Computed properties of VCd3Ga3 (R-3m)

This crystal was derived from VZn3Ga3 (R-3m; itself a constructed crystal) by replacing Zn by Cd.

Method
The geometry is from r2SCAN (500 eV cutoff) under symmetry constraints. Values from the hybrid HSE06, PBEsol and the machine-learned potential PET-MAD-S 1.6 follow a separate relaxation.

Computing times, on virtual CPUs of a shared AMD EPYC server
Method | k-points | One run
r2SCAN | 8×8×8 | 67 s on 1 CPU
PBEsol | 8×8×8 | 41 s on 1 CPU
r2SCAN+SOC | 8×8×8 | 1.9 min on 2 CPUs
HSE06 | 7×7×7 | 1.9 min on 8 CPUs
HSEsol | 7×7×7 | 95 s on 8 CPUs
PET-MAD-S 1.6 | n/a | under 1 s on 1 CPU
PBEsol+DMFT (w2dynamics) | 8×8×8 | not given
One run is the wall time to compute the 7-atom cell from scratch, at fixed geometry with those k-points, plus any analysis of its bands, orbitals and charges, which differs between methods. DMFT's k-points and times are for primitive cells, which can have fewer atoms, and one run covers its bands and all the iterations of its loop.

HSE06 tends to make a metal's bands too wide and its moments too large, so a GGA is often nearer to measurement. The density of states is a broadened average over interpolated bands, and can be 20% or more from the value at the Fermi level itself.

Structure
data_VCd3Ga3
_symmetry_space_group_name_H-M 'R-3m'
_symmetry_Int_Tables_number 166
_cell_length_a 5.524
_cell_length_b 5.524
_cell_length_c 14.907
_cell_angle_alpha 90
_cell_angle_beta 90
_cell_angle_gamma 120
loop_
_atom_site_label
_atom_site_fract_x
_atom_site_fract_y
_atom_site_fract_z
V1 0 0 0
Cd1 0 0.5 0.5
Ga1 0 0.5 0

Properties
Formation energy (eV/atom): r2SCAN gives 0.039, HSE06 gives 0.043, PBEsol gives 0.015, PET-MAD-S 1.6 gives 0.057
Volume per atom (Å³): r2SCAN gives 18.76, HSE06 gives 18.91, PBEsol gives 18.37, PET-MAD-S 1.6 gives 18.92
Bulk modulus (GPa): r2SCAN gives 86, HSE06 gives 83, PBEsol gives 89, PET-MAD-S 1.6 gives 80
Density of states within 0.4 eV of E_F (states/eV per atom): r2SCAN gives 0.39, HSE06 gives 0.32, PBEsol gives 0.41
Shear modulus (GPa): r2SCAN gives 47, PBEsol gives 49, PET-MAD-S 1.6 gives 37
Debye temperature from elasticity (K): r2SCAN gives 311, PBEsol gives 315, PET-MAD-S 1.6 gives 278

It has no band gap in r2SCAN. It has none in HSE06 or HSEsol either. Dynamical mean-field theory (PBEsol+DMFT in w2dynamics; U = 4.9 eV and J = 0.64 eV on V d) describes the paramagnet at 600 K. Such results depend on U and J. The paramagnet is a Fermi liquid. It has a mass enhancement of 1.3 and no large unscreened d moment.

Stability
At 0 K, PBEsol finds it unstable, with imaginary vibration at the zone centre (down to 28i cm⁻¹). In r2SCAN it is unstable against its elements.